Relaxed structures: InAs/ZnTe on ZnTe(110)

Each layer is strained to the substrate's lattice, and an alloy is one quasirandom cell.

Bulk InAs, strained in its (110) plane (InAs), relaxed in r2SCAN+rVV10:
{"group": "Imm2", "cell": {"a": 4.303, "b": 4.304, "c": 6.087}, "sites": [["As", "2b", 0, 0.5, 0.5], ["In", "2a", 0, 0, 0.25]]}

A superlattice of the two layers (8 As, 8 In, 8 Te and 8 Zn atoms), relaxed in r2SCAN:
32
Lattice="4.3042 0 0 0 6.087 0 0 0 34.4288" pbc="T T T"
As 2.152 4.492 1.014
In 0 5.979 1.176
In 2.152 3.015 3.192
As 0 1.492 3.25
As 2.152 4.521 5.362
In 0 6.045 5.394
As 0 1.481 7.541
In 2.152 3.003 7.516
As 2.152 4.524 9.669
In 0 6.046 9.694
As 0 1.477 11.849
In 2.152 3.001 11.817
As 2.152 4.535 13.961
In 0 6.058 14.019
In 2.152 2.935 16.036
As 0 1.447 16.198
Zn 0 0.1 18.21
Te 2.152 4.636 18.331
Te 0 1.558 20.427
Zn 2.152 3.076 20.463
Zn 0 0.043 22.583
Te 2.152 4.608 22.603
Te 0 1.564 24.738
Zn 2.152 3.084 24.756
Zn 0 0.04 26.886
Te 2.152 4.608 26.904
Te 0 1.565 29.038
Zn 2.152 3.087 29.059
Zn 0 0.033 31.179
Te 2.152 4.602 31.214
Te 0 1.593 33.31
Zn 2.152 3.144 33.432
